Relaxed point defects in AgI (I4/mmm)

Each is one defect in a periodic cell, named by the atoms that it adds and removes. Nearby atoms may have rearranged, and its site needn't be the most stable one. Unless it was free, the lattice is the bulk crystal's, which may come from another functional.

One I vacancy (Ag35I34, charge +1), relaxed in r2SCAN+rVV10:
69
Lattice="8.5898 -4.2949 0 4.2949 8.5898 0 2.1475 -2.1475 22.7098" pbc="T T T"
Ag 0.265 -0.055 0.001
I 6.289 2.053 -0.001
I 10.899 2.237 0
I 2.048 2.319 -0.002
Ag 8.547 4.016 -0.001
Ag 4.297 4.293 0.001
I 8.592 -4.204 2.907
I 4.3 -0.107 2.901
I 8.487 -0.001 2.935
I 8.697 4.285 2.935
Ag 10.761 2.094 2.961
Ag 2.162 2.184 2.966
Ag 6.422 2.178 2.96
Ag 6.432 6.383 2.964
Ag 6.449 -2.153 3.054
I 4.298 4.288 3.098
I 2.133 2.142 6.036
I 6.451 2.133 6.036
I 10.739 2.165 6.038
I 6.459 6.457 6.039
I 6.443 -2.15 6.113
Ag 8.617 -2.157 8.04
Ag 4.272 -2.144 8.045
Ag 2.146 0.002 8.004
Ag 6.442 0.027 8.04
Ag 10.742 0.003 7.976
Ag 8.591 2.149 7.993
Ag 12.89 2.148 7.985
Ag 4.293 2.151 7.98
Ag 6.442 4.296 7.971
Ag 10.738 4.264 8.043
I 8.602 -4.313 9.95
I 4.283 0.023 9.944
I 8.614 0.008 9.935
I 4.302 4.297 9.911
I 8.567 4.281 9.937
I 6.437 -2.124 12.756
I 10.763 -2.136 12.77
I 6.438 2.146 12.795
I 10.718 2.133 12.763
I 6.457 6.423 12.765
Ag 4.303 -2.148 14.706
Ag 8.587 -2.126 14.664
Ag 2.178 -0.004 14.668
Ag 6.438 0 14.724
Ag 10.741 -0.003 14.712
Ag 8.589 2.14 14.726
Ag 12.884 2.119 14.663
Ag 4.305 2.151 14.737
Ag 6.452 4.291 14.724
Ag 10.711 4.298 14.656
I 8.589 -4.296 16.592
I 4.282 -0.009 16.671
I 8.591 -0.018 16.664
I 12.89 0.015 16.669
I 8.61 4.303 16.668
Ag 8.58 -4.3 19.647
I 6.442 2.144 19.609
Ag 4.302 0.05 19.742
Ag 8.56 0.039 19.744
Ag 12.901 -0.048 19.748
Ag 8.572 4.254 19.742
I 6.442 -2.247 19.803
I 10.628 -2.147 19.769
I 10.838 2.137 19.767
I 6.438 6.543 19.803
Ag 6.178 -2.096 22.707
Ag 10.791 -1.878 22.705
I 8.691 4.118 22.707

One I vacancy (Ag35I34, charge -1), relaxed in r2SCAN+rVV10:
69
Lattice="8.5898 -4.2949 0 4.2949 8.5898 0 2.1475 -2.1475 22.7098" pbc="T T T"
Ag 4.279 -0.02 0.004
Ag 8.587 -0.02 0.032
Ag 4.277 4.29 0.04
Ag 8.588 4.29 0.019
Ag 12.876 4.281 0.011
Ag 6.433 2.143 2.899
I 8.584 -4.3 3.009
I 4.295 -0.009 3.005
I 8.594 0.01 3.034
I 4.285 4.278 3.044
I 8.573 4.295 3.021
Ag 6.438 -2.134 3.145
Ag 6.436 6.418 3.146
Ag 10.733 2.135 3.17
Ag 2.143 2.154 3.163
I 6.462 2.142 6.003
I 6.485 -2.342 6.163
I 2.097 2.011 6.187
I 10.8 2.274 6.189
I 6.399 6.628 6.165
Ag 6.451 -0.051 7.818
Ag 6.458 4.341 7.814
Ag 4.294 -2.141 7.941
Ag 10.752 -0.004 7.855
Ag 8.609 2.071 7.975
Ag 4.307 2.235 7.955
Ag 8.568 -2.88 8.08
Ag 12.911 2.898 8.09
I 8.551 -0.224 9.749
I 4.362 4.535 9.744
I 4.202 0.046 9.818
I 8.692 4.265 9.827
Ag 9.958 -4.25 10.011
Ag 11.523 4.275 10.011
I 6.467 -2.19 12.602
I 10.705 -2.147 12.58
I 6.438 2.156 12.585
I 10.778 2.165 12.57
I 6.422 6.498 12.595
Ag 4.296 -2.139 14.52
Ag 6.442 0.01 14.505
Ag 10.739 0.015 14.533
Ag 4.29 2.145 14.513
Ag 8.597 2.169 14.497
Ag 6.438 4.298 14.507
Ag 8.592 -2.141 14.563
Ag 2.157 0.025 14.564
Ag 12.886 2.15 14.561
Ag 10.735 4.278 14.567
I 8.592 -4.29 16.5
I 4.317 -0.002 16.474
I 8.591 0.03 16.465
I 12.888 -0.012 16.471
I 8.573 4.303 16.471
I 6.433 -2.155 19.544
I 10.74 -2.155 19.548
I 10.749 2.145 19.541
I 6.441 2.151 19.54
I 6.452 6.438 19.566
Ag 8.59 -0.003 19.681
Ag 8.599 -4.3 19.792
Ag 4.299 0.013 19.79
Ag 12.893 0 19.787
Ag 8.599 4.279 19.787
I 8.582 -0.008 22.61
I 8.586 -4.296 22.708
I 4.296 -0.009 22.706
I 12.868 -0.011 22.706
I 8.576 4.269 22.707

One Ag vacancy (Ag34I35, charge -1), relaxed in r2SCAN+rVV10:
69
Lattice="8.5898 -4.2949 0 4.2949 8.5898 0 2.1475 -2.1475 22.7098" pbc="T T T"
Ag 8.592 -4.286 0.026
I 6.439 -2.146 0.045
Ag 4.295 -0.001 0.013
Ag 8.593 -0.012 0.031
I 2.15 2.148 0.041
Ag 4.29 4.294 0.016
Ag 8.592 4.3 0.015
I 8.587 -4.304 3.035
I 4.293 0.001 3.023
I 8.598 0.012 3.032
Ag 6.436 2.136 2.985
Ag 10.731 2.155 2.994
I 4.299 4.304 3.03
I 8.577 4.294 3.028
Ag 6.442 6.452 2.99
Ag 6.429 -2.15 3.118
Ag 2.154 2.154 3.115
I 2.024 2.142 6.142
I 10.745 2.149 6.078
I 6.441 2.166 6.087
I 6.447 6.443 6.087
I 6.56 -2.126 6.151
Ag 4.242 2.133 7.943
Ag 4.355 -2.116 7.953
Ag 2.116 0.016 8.025
Ag 6.474 0.005 8.012
Ag 10.717 -0.016 8.013
Ag 6.451 4.305 8.01
Ag 10.762 4.325 8.003
Ag 8.611 2.13 8.06
Ag 12.868 2.184 8.058
I 8.582 -4.21 9.885
I 8.594 -0.069 9.875
I 4.301 0.008 9.921
I 4.318 4.278 9.926
I 8.583 4.325 9.929
I 6.444 -2.15 12.747
I 10.739 2.146 12.746
I 6.445 6.452 12.749
I 10.733 -2.15 12.753
I 6.453 2.142 12.755
Ag 4.299 -2.147 14.669
Ag 8.588 -2.149 14.666
Ag 2.151 0.003 14.673
Ag 6.445 -0.006 14.671
Ag 10.736 -0.002 14.669
Ag 8.6 2.144 14.668
Ag 4.298 2.151 14.67
Ag 12.885 2.151 14.665
Ag 6.441 4.297 14.662
Ag 10.741 4.293 14.663
I 8.59 -4.293 16.613
I 4.294 0.002 16.617
I 8.592 -0.002 16.613
I 12.886 0.006 16.615
I 8.591 4.293 16.607
I 10.741 -2.156 19.645
I 6.444 -2.15 19.646
I 6.436 2.139 19.634
I 10.743 2.149 19.63
I 6.45 6.446 19.641
Ag 8.594 -4.299 19.812
Ag 4.297 -0.005 19.813
Ag 8.598 -0.002 19.764
Ag 12.89 -0.003 19.769
Ag 8.59 4.29 19.764
I 8.592 -0.002 22.698
I 12.885 0.006 22.702
I 8.588 4.294 22.695

One interstitial I atom (Ag35I36, charge +1), relaxed in r2SCAN+rVV10:
71
Lattice="8.5898 -4.2949 0 4.2949 8.5898 0 2.1475 -2.1475 22.7098" pbc="T T T"
Ag 8.581 -4.289 0.028
I 2.133 2.146 0.001
I 6.45 6.455 0.002
Ag 6.42 -2.129 2.888
Ag 2.109 2.164 2.903
Ag 6.423 2.168 2.86
Ag 10.727 2.174 2.902
Ag 6.422 6.482 2.89
I 4.263 0.043 3.022
I 8.569 0.004 3.039
I 4.312 4.325 3.009
I 8.61 4.278 3.018
I 8.572 -4.273 3.105
I 6.308 -2.086 5.945
I 6.464 2.14 5.945
I 2.29 2.335 5.937
I 6.594 6.365 5.903
I 10.742 2.025 5.974
Ag 8.569 -1.272 7.335
Ag 2.978 0.054 7.356
Ag 10.452 4.213 7.679
Ag 4.427 6.159 7.698
Ag 8.554 1.963 7.911
Ag 6.658 4.277 7.859
Ag 6.191 0.124 7.97
Ag 4.402 2.416 7.961
Ag 4.417 -2.191 8.157
Ag 10.826 0.129 8.234
I 8.908 -3.947 8.811
I 8.521 -0.043 9.948
I 8.613 4.198 9.897
I 4.219 0.057 9.968
I 4.482 4.349 9.951
I 12.048 3.471 11.156
I 10.716 -2.143 12.753
I 6.519 2.127 12.8
I 6.331 -2.101 12.867
I 6.496 6.418 12.865
I 10.59 2 13.249
Ag 8.539 -2.205 14.691
Ag 2.141 0.052 14.74
Ag 4.38 2.07 14.664
Ag 6.4 4.303 14.743
Ag 6.4 -0.061 14.833
Ag 4.217 -2.094 14.889
Ag 13.001 2.128 14.886
Ag 10.644 4.431 14.897
Ag 10.789 -0.406 15.011
Ag 8.25 2.178 15.087
I 8.593 -4.274 16.698
I 8.584 -0.067 16.729
I 12.959 -0.058 16.744
I 4.247 0.08 16.732
I 8.537 4.373 16.808
I 6.444 -2.157 19.642
I 10.743 -2.15 19.648
I 10.749 2.138 19.629
I 6.456 2.12 19.667
I 6.433 6.45 19.673
Ag 8.596 -4.313 19.785
Ag 4.3 -0.028 19.795
Ag 8.609 -0.018 19.775
Ag 12.9 -0.011 19.797
Ag 8.599 4.273 19.827
I 8.583 -4.287 22.703
Ag 10.744 -2.152 22.683
Ag 6.446 -2.13 22.677
I 8.605 0 22.676
I 12.892 0.003 22.701
Ag 6.443 2.147 22.688
Ag 10.744 2.156 22.671

One interstitial I atom (Ag35I36, charge -1), relaxed in r2SCAN+rVV10:
71
Lattice="8.5898 -4.2949 0 4.2949 8.5898 0 2.1475 -2.1475 22.7098" pbc="T T T"
Ag 8.55 -4.232 0.015
Ag 4.248 0.031 0.028
Ag 8.578 0.023 0.008
I 10.702 2.205 0.01
Ag 6.382 -2.052 2.94
Ag 6.399 2.188 2.874
I 4.233 4.31 2.947
Ag 6.377 6.468 2.852
I 8.584 -4.253 2.984
I 4.196 0.034 3.04
I 8.569 0.006 2.956
Ag 2.097 2.205 2.999
Ag 10.683 2.232 2.963
I 8.531 4.372 2.957
I 6.428 2.118 5.794
I 6.492 -2.305 5.889
I 10.667 2.075 5.9
I 6.222 6.408 5.866
I 2.136 2.073 6.129
Ag 4.194 -2.077 7.552
Ag 6.126 0.012 7.61
Ag 6.831 4.216 7.705
Ag 8.592 1.981 7.846
Ag 4.286 2.451 7.917
Ag 11.575 3.878 7.906
Ag 4.442 5.646 7.885
Ag 8.381 -2.085 7.99
Ag 1.56 -0.291 7.953
Ag 10.518 -0.198 8.022
I 9.192 4.459 9.387
I 3.98 -0.114 9.565
I 7.953 0.078 9.804
I 11.451 1.349 10.099
I 5.676 3.367 10.1
I 8.793 -3.791 10.247
I 6.347 6.416 12.71
I 6.376 -2.066 12.823
I 10.889 -1.891 12.776
I 6.561 1.968 13.221
I 10.543 2.473 13.306
Ag 2.139 0.09 14.503
Ag 8.673 -2.093 14.565
Ag 4.156 -2.044 14.66
Ag 6.418 4.365 14.736
Ag 12.966 2.197 14.787
Ag 10.752 0.09 14.85
Ag 4.235 2.229 14.89
Ag 6.402 -3.864 15.09
Ag 6.44 -0.232 15.086
Ag 8.508 2.159 15.334
I 8.714 -4.201 16.664
I 4.133 0.029 16.724
I 8.667 -0.199 16.847
I 12.914 0.099 16.775
I 8.462 4.541 16.827
I 6.408 2.176 19.633
I 10.713 2.201 19.622
I 6.426 -2.117 19.669
I 10.751 -2.114 19.73
I 6.367 6.513 19.722
Ag 8.554 -4.238 19.769
Ag 4.28 0.021 19.789
Ag 12.856 0.042 19.814
Ag 8.562 0.066 19.811
Ag 8.561 4.319 19.785
I 8.526 -4.24 22.705
I 4.289 0.014 22.698
I 8.557 0.03 22.689
Ag 6.39 2.18 22.679
Ag 10.705 2.192 22.674
I 8.541 4.322 22.65

One interstitial Ag atom (Ag36I35, charge +1), loosely relaxed in r2SCAN+rVV10:
71
Lattice="8.5898 -4.2949 0 4.2949 8.5898 0 2.1475 -2.1475 22.7098" pbc="T T T"
I 10.712 2.138 0
I 6.439 6.444 0.031
Ag 6.408 -2.219 2.893
Ag 2.217 2.102 2.891
Ag 6.397 2.171 2.887
Ag 10.788 2.196 2.895
Ag 6.447 6.438 2.936
I 8.611 -4.268 3.094
I 4.334 -0.025 3.107
I 8.595 -0.003 3.099
I 4.272 4.304 3.1
I 8.571 4.261 3.098
Ag 8.582 0.001 5.974
I 6.407 -2.195 6.07
I 2.19 2.111 6.075
I 6.39 2.181 6.073
I 10.767 2.2 6.068
I 6.444 6.445 6.091
Ag 8.593 -2.14 8.047
Ag 6.447 -0.005 8.044
Ag 10.727 0.008 8.033
Ag 8.578 2.15 8.039
Ag 4.272 -2.148 8.06
Ag 2.146 -0.021 8.068
Ag 4.293 2.144 8.113
Ag 12.903 2.157 8.058
Ag 6.44 4.319 8.066
Ag 10.736 4.295 8.106
I 8.602 -4.272 9.991
I 4.314 -0.016 9.99
I 8.59 0.008 9.992
I 4.272 4.311 9.986
I 8.576 4.277 9.988
I 6.445 -2.151 12.737
I 10.735 -2.147 12.745
I 6.443 2.145 12.741
I 10.737 2.141 12.743
I 6.449 6.445 12.738
Ag 4.296 -2.151 14.69
Ag 8.588 -2.149 14.684
Ag 2.148 -0.002 14.69
Ag 6.445 -0.003 14.68
Ag 10.739 -0.004 14.693
Ag 4.295 2.149 14.691
Ag 8.594 2.149 14.688
Ag 12.891 2.146 14.681
Ag 6.444 4.296 14.681
Ag 10.737 4.293 14.686
I 8.586 -4.297 16.618
I 4.297 -0.002 16.618
I 8.586 0 16.615
I 12.892 0.007 16.619
I 8.587 4.293 16.624
I 10.735 -2.151 19.524
Ag 8.585 -4.298 19.737
I 6.432 -2.147 19.663
Ag 4.294 -0.009 19.737
Ag 8.59 0.005 19.738
Ag 12.891 -0.006 19.741
I 6.446 2.144 19.662
I 10.738 2.147 19.671
I 6.437 6.438 19.67
Ag 8.593 4.293 19.755
Ag 10.734 -2.145 22.474
I 8.611 -4.28 22.707
Ag 6.429 -2.152 22.685
I 4.285 0.025 22.707
I 8.594 -0.023 22.703
Ag 6.448 2.156 22.68
Ag 10.736 2.158 22.687
Ag 6.439 6.437 22.684

I in place of one Ag atom (Ag34I36, charge +2), loosely relaxed in r2SCAN+rVV10:
70
Lattice="8.5898 -4.2949 0 4.2949 8.5898 0 2.1475 -2.1475 22.7098" pbc="T T T"
I 2.317 2.445 0
Ag 4.433 4.338 -0.001
I 8.595 -4.301 2.943
Ag 6.306 -2.113 2.997
I 4.154 0.102 2.996
Ag 6.446 2.132 2.994
I 8.74 4.181 2.994
Ag 6.61 6.387 2.996
I 8.498 -0.083 3.074
Ag 10.722 1.956 3.061
Ag 2.175 2.327 3.064
I 4.4 4.374 3.073
I 6.447 6.46 6.047
I 6.437 -2.16 6.05
I 2.129 2.149 6.083
I 10.754 2.143 6.085
I 6.446 2.151 6.052
Ag 4.294 -2.144 8.017
Ag 8.58 -2.136 8.043
Ag 2.146 -0.007 8.03
Ag 6.442 0.005 8.002
Ag 10.737 -0.001 8.047
Ag 12.896 2.139 8.034
Ag 4.304 2.154 8.017
Ag 8.579 2.155 8.021
Ag 6.438 4.302 8.007
Ag 10.732 4.309 8.024
I 8.584 -4.296 9.939
I 4.301 -0.002 9.929
I 8.581 0.012 9.944
I 4.306 4.29 9.947
I 8.585 4.302 9.935
I 6.447 -2.153 12.764
I 10.73 -2.144 12.757
I 6.452 2.137 12.757
I 10.73 2.148 12.771
I 6.447 6.444 12.763
Ag 4.302 -2.159 14.675
Ag 8.593 -2.154 14.694
Ag 2.137 0.007 14.673
Ag 6.454 -0.007 14.68
Ag 10.729 -0.003 14.684
Ag 8.59 2.142 14.701
Ag 4.298 2.15 14.658
Ag 12.883 2.156 14.672
Ag 6.451 4.284 14.662
Ag 10.74 4.293 14.681
I 4.282 0.004 16.619
I 8.591 -0.004 16.648
I 12.904 0.001 16.622
I 8.595 4.306 16.649
I 8.583 -4.312 16.654
I 10.637 -2.232 19.627
Ag 12.86 -0.191 19.64
Ag 4.311 0.177 19.644
I 6.537 2.224 19.626
Ag 8.431 -4.253 19.71
I 6.299 -2.045 19.708
Ag 8.587 0.002 19.709
I 10.884 2.034 19.706
Ag 8.741 4.244 19.702
I 6.44 6.442 19.756
I 8.323 -3.933 22.707
I 2.154 -2.151 22.702
Ag 10.605 -2.195 22.703
Ag 6.239 -2.013 22.705
I 12.718 -0.302 22.702
I 8.591 -0.006 22.707
Ag 10.946 2.002 22.707
I 8.866 3.924 22.706

I in place of one Ag atom (Ag34I36, charge +4), loosely relaxed in r2SCAN+rVV10:
70
Lattice="8.5898 -4.2949 0 4.2949 8.5898 0 2.1475 -2.1475 22.7098" pbc="T T T"
Ag 4.102 0.101 0.011
I 6.679 6.107 0.012
I 8.6 -4.317 2.872
Ag 6.311 -2.117 2.998
I 8.491 -0.101 3.045
I 4.164 0.076 2.973
Ag 6.427 2.131 2.976
I 8.733 4.186 2.962
I 4.366 4.355 3.039
Ag 6.592 6.358 3.03
Ag 10.69 1.966 3.061
Ag 2.183 2.297 3.058
I 6.429 -2.156 6.046
I 6.44 2.152 6.028
I 2.122 2.15 6.07
I 10.767 2.159 6.064
I 6.439 6.455 6.052
Ag 4.292 -2.15 7.992
Ag 8.571 -2.136 8.008
Ag 2.148 -0.001 8.032
Ag 6.444 0.008 7.997
Ag 10.738 0.004 8.02
Ag 4.305 2.144 7.986
Ag 12.897 2.15 8.02
Ag 8.587 2.151 7.966
Ag 6.445 4.284 8.009
Ag 10.729 4.305 8.028
I 8.585 -4.288 9.918
I 4.303 -0.006 9.908
I 8.586 0.024 9.898
I 4.293 4.288 9.911
I 8.582 4.291 9.906
I 6.449 -2.149 12.789
I 10.736 -2.135 12.79
I 6.449 2.126 12.797
I 10.729 2.15 12.793
I 6.445 6.435 12.782
Ag 4.3 -2.162 14.671
Ag 8.585 -2.136 14.685
Ag 2.129 0.003 14.677
Ag 6.444 -0.01 14.731
Ag 10.731 0.001 14.714
Ag 4.301 2.142 14.673
Ag 8.587 2.133 14.7
Ag 12.884 2.149 14.669
Ag 6.463 4.282 14.687
Ag 10.739 4.294 14.708
I 8.594 -4.303 16.645
I 4.261 -0.014 16.632
I 12.91 -0.005 16.623
I 8.592 -0.009 16.664
I 8.601 4.301 16.651
I 10.654 -2.221 19.642
Ag 12.838 -0.158 19.626
Ag 4.324 0.172 19.624
I 6.523 2.247 19.647
Ag 8.409 -4.225 19.661
I 6.286 -2.04 19.732
Ag 8.576 0.012 19.715
I 10.85 2.048 19.718
Ag 8.715 4.255 19.697
I 6.413 6.455 19.822
I 8.34 -3.963 22.675
Ag 10.602 -2.179 22.698
I 12.702 -0.289 22.701
I 8.582 -0.005 22.703
I 4.452 0.268 22.689
Ag 10.911 2.037 22.689
Ag 6.56 2.167 22.696
I 6.438 6.437 22.687

I in place of one Ag atom (Ag34I36, charge -2), loosely relaxed in r2SCAN+rVV10:
70
Lattice="8.5898 -4.2949 0 4.2949 8.5898 0 2.1475 -2.1475 22.7098" pbc="T T T"
I 6.404 -2.138 0.003
Ag 4.266 4.28 0.042
I 8.489 -4.345 2.927
Ag 6.3 -2.23 2.917
I 4.138 0.048 2.891
I 8.58 0.011 2.934
Ag 6.318 2.07 2.923
I 8.442 4.201 2.926
Ag 2.031 2.13 3.01
Ag 10.676 2.144 3.023
I 4.226 4.269 2.999
Ag 6.382 6.404 3.024
I 6.213 -2.04 5.726
I 6.411 2.005 5.924
I 10.609 2.048 6.04
I 1.937 2.135 5.974
I 6.252 6.475 5.965
Ag 4.152 -1.338 7.623
Ag 4.154 1.602 7.681
Ag 5.958 4.198 7.732
Ag 10.629 4.366 7.652
Ag 8.423 2.401 7.939
Ag 9.712 -0.293 7.993
Ag 1.606 0.228 8.03
Ag 12.596 2.188 7.982
Ag 6.769 -0.013 8.055
I 7.841 -2.41 9.175
I 3.767 3.905 9.449
I 8.235 4.837 9.39
I 4.627 0.103 10.038
I 8.785 1.014 10.334
I 5.157 7.389 10.3
I 10.893 -2.181 12.747
I 6.637 -2.138 12.816
I 11.078 2.201 12.9
I 6.52 2.279 12.909
I 6.883 6.302 13.152
Ag 8.815 2.163 14.629
Ag 8.801 -2.132 14.71
Ag 6.645 0.031 14.679
Ag 10.906 -0.035 14.657
Ag 2.363 0.064 14.738
Ag 4.4 2.18 14.789
Ag 13.166 2.175 14.831
Ag 11.026 4.334 14.777
Ag 4.742 -2.169 15.014
Ag 6.624 4.185 15.076
I 8.748 0.025 16.643
I 8.838 -4.231 16.731
I 4.5 0.068 16.737
I 12.92 0.03 16.762
I 8.887 4.173 16.778
I 6.471 -2.156 19.627
I 10.733 -2.138 19.645
I 6.488 2.148 19.634
I 6.475 6.453 19.631
Ag 8.597 0.009 19.724
I 10.79 2.138 19.687
Ag 8.598 -4.302 19.797
Ag 4.303 0.025 19.779
Ag 12.917 -0.015 19.793
Ag 8.591 4.3 19.802
I 8.541 -0.018 22.631
Ag 6.379 -2.139 22.665
Ag 10.705 -2.128 22.703
I 4.244 0.015 22.655
I 12.886 -0.014 22.666
Ag 10.708 2.114 22.707
Ag 15.012 2.144 22.692
I 8.559 4.273 22.689

I in place of one Ag atom (Ag34I36, charge +1, atomic moments summing to 0.8 μB), relaxed in r2SCAN+rVV10:
70
Lattice="8.5898 -4.2949 0 4.2949 8.5898 0 2.1475 -2.1475 22.7098" pbc="T T T"
I 6.147 -1.789 0.002
Ag 8.429 -0.091 0
I 6.444 2.143 -0.002
I 2.398 2.45 0
Ag 8.824 4.158 0.003
Ag 4.457 4.379 0
I 8.593 -4.292 2.9
Ag 6.612 6.384 2.948
Ag 6.283 -2.101 2.955
Ag 10.703 1.97 2.98
Ag 6.438 2.142 2.951
Ag 2.185 2.326 2.989
I 4.16 0.093 3.132
I 8.725 4.193 3.131
I 8.497 -0.094 3.161
I 4.387 4.388 3.16
I 6.44 -2.162 6.088
I 2.127 2.149 6.1
I 10.758 2.143 6.104
I 6.443 2.157 6.083
I 6.442 6.459 6.085
Ag 4.29 -2.146 8.026
Ag 8.581 -2.137 8.048
Ag 2.145 0.003 8.041
Ag 6.444 0.007 8.006
Ag 10.739 -0.002 8.045
Ag 12.894 2.142 8.049
Ag 4.294 2.151 8.016
Ag 8.586 2.153 8.019
Ag 6.442 4.304 8.017
Ag 10.734 4.298 8.039
I 4.305 0.003 9.949
I 8.588 -4.294 9.962
I 8.581 0.013 9.956
I 4.305 4.284 9.962
I 8.581 4.296 9.955
I 6.452 -2.15 12.744
I 10.731 -2.139 12.738
I 6.453 2.131 12.744
I 6.451 6.441 12.739
I 10.73 2.142 12.75
Ag 4.303 -2.151 14.661
Ag 8.59 -2.152 14.679
Ag 2.142 0.006 14.654
Ag 6.446 -0.006 14.681
Ag 10.737 -0.004 14.683
Ag 4.294 2.149 14.656
Ag 8.589 2.142 14.694
Ag 12.889 2.146 14.659
Ag 6.45 4.282 14.651
Ag 10.744 4.291 14.674
I 8.591 -4.31 16.614
I 4.278 0.004 16.599
I 8.589 -0.011 16.617
I 12.906 -0.004 16.599
I 8.59 4.31 16.614
I 10.647 -2.247 19.545
I 6.539 2.234 19.546
I 6.311 -2.054 19.579
I 10.876 2.046 19.572
Ag 12.85 -0.187 19.707
Ag 4.333 0.169 19.718
Ag 8.758 4.238 19.747
Ag 8.429 -4.246 19.754
Ag 8.598 0.003 19.753
I 6.446 6.435 19.804
Ag 6.211 -2.021 22.707
I 12.637 -0.309 22.703
I 8.893 3.92 22.705
I 6.441 6.438 22.706

I in place of one Ag atom (Ag34I36, charge +3, atomic moments summing to 0.8 μB), loosely relaxed in r2SCAN+rVV10:
70
Lattice="8.5898 -4.2949 0 4.2949 8.5898 0 2.1475 -2.1475 22.7098" pbc="T T T"
Ag 4.094 0.113 0.003
I 6.697 6.081 0
I 8.594 -4.314 2.902
Ag 6.296 -2.118 2.994
I 8.491 -0.1 3.049
I 4.151 0.087 2.989
Ag 6.433 2.126 2.984
I 8.733 4.181 2.984
Ag 6.601 6.363 3.014
Ag 10.699 1.96 3.057
Ag 2.171 2.303 3.059
I 4.374 4.362 3.057
I 6.435 -2.159 6.037
I 6.437 2.154 6.028
I 6.441 6.452 6.041
I 2.129 2.146 6.067
I 10.766 2.155 6.061
Ag 4.293 -2.15 7.997
Ag 8.574 -2.137 8.019
Ag 2.149 -0.004 8.027
Ag 6.442 0.006 7.993
Ag 10.738 0.004 8.019
Ag 4.302 2.146 7.997
Ag 12.898 2.149 8.025
Ag 8.583 2.154 7.977
Ag 6.441 4.294 8.001
Ag 10.729 4.306 8.028
I 8.586 -4.291 9.928
I 4.304 -0.004 9.917
I 8.583 0.019 9.915
I 4.3 4.288 9.923
I 8.578 4.295 9.918
I 6.451 -2.152 12.775
I 10.734 -2.135 12.771
I 6.454 2.129 12.774
I 10.729 2.148 12.781
I 6.443 6.438 12.771
Ag 4.3 -2.162 14.671
Ag 8.59 -2.146 14.69
Ag 2.132 0.007 14.668
Ag 6.448 -0.009 14.711
Ag 10.729 0.001 14.706
Ag 4.3 2.143 14.67
Ag 8.588 2.14 14.705
Ag 12.884 2.152 14.673
Ag 6.458 4.281 14.673
Ag 10.739 4.294 14.7
I 4.264 -0.007 16.631
I 12.906 -0.003 16.629
I 8.59 -4.304 16.656
I 8.587 -0.008 16.666
I 8.595 4.303 16.66
I 10.641 -2.223 19.633
Ag 12.846 -0.166 19.632
Ag 4.313 0.186 19.631
I 6.528 2.239 19.643
Ag 8.408 -4.232 19.675
I 6.283 -2.036 19.716
Ag 8.583 0.014 19.712
I 10.864 2.046 19.699
Ag 8.723 4.256 19.7
I 6.426 6.45 19.785
I 10.73 -6.432 22.699
I 8.322 -3.96 22.684
Ag 10.596 -2.187 22.695
I 12.698 -0.295 22.701
I 8.583 -0.006 22.705
I 4.451 0.276 22.7
Ag 10.923 2.019 22.694
Ag 6.558 2.17 22.707

I in place of one Ag atom (Ag34I36, charge -1, atomic moments summing to 0.8 μB), loosely relaxed in r2SCAN+rVV10:
70
Lattice="8.5898 -4.2949 0 4.2949 8.5898 0 2.1475 -2.1475 22.7098" pbc="T T T"
I 6.4 -2.138 0.007
Ag 4.268 4.29 0.037
Ag 8.563 4.276 0.026
I 6.417 6.429 0.001
Ag 6.33 -2.175 2.935
I 4.167 0.044 2.934
I 8.57 0.027 2.945
Ag 6.353 2.123 2.93
I 8.503 -4.294 2.953
Ag 2.062 2.159 2.958
Ag 10.688 2.166 2.968
I 4.241 4.294 3.024
I 8.479 4.265 3.008
Ag 6.377 6.435 2.99
I 6.286 -2.011 5.799
I 6.345 1.987 5.94
I 10.521 -2.087 5.955
I 10.631 2.09 6.014
I 6.221 6.478 5.973
Ag 4.12 -1.346 7.611
Ag 4.068 1.62 7.719
Ag 5.949 4.198 7.701
Ag 10.538 4.342 7.667
Ag 1.519 0.147 7.83
Ag 9.894 -0.185 7.938
Ag 8.356 2.402 7.877
Ag 6.916 -0.177 7.99
Ag 12.531 2.13 8.052
I 7.938 -2.578 9.196
I 8.228 4.803 9.416
I 3.867 3.939 9.552
I 4.746 0.071 9.967
I 8.737 0.889 10.207
I 13.77 3.249 10.276
I 10.885 -2.191 12.764
I 6.613 -2.141 12.83
I 11.034 2.191 12.87
I 6.527 2.267 12.894
I 6.845 6.283 13.127
Ag 8.787 -2.144 14.727
Ag 2.348 0.036 14.739
Ag 6.636 0.043 14.7
Ag 10.894 -0.035 14.669
Ag 8.801 2.148 14.658
Ag 4.397 2.173 14.773
Ag 13.134 2.151 14.808
Ag 11.001 4.305 14.773
Ag 4.706 -2.162 15.013
Ag 6.61 4.174 15.06
I 8.816 -4.263 16.717
I 8.745 0.013 16.657
I 12.919 0.024 16.746
I 4.471 0.076 16.73
I 8.854 4.184 16.774
I 6.473 -2.15 19.645
I 10.734 -2.137 19.662
I 10.78 2.141 19.705
I 6.479 2.156 19.659
I 6.479 6.454 19.652
Ag 8.596 -4.305 19.792
Ag 4.3 0.026 19.785
Ag 8.596 0.01 19.757
Ag 12.913 -0.008 19.796
Ag 8.6 4.302 19.816
Ag 6.389 -2.132 22.675
Ag 10.706 -2.136 22.694
I 4.258 0.016 22.68
I 8.55 0.001 22.677
I 12.874 0.002 22.692
Ag 15.008 2.146 22.689
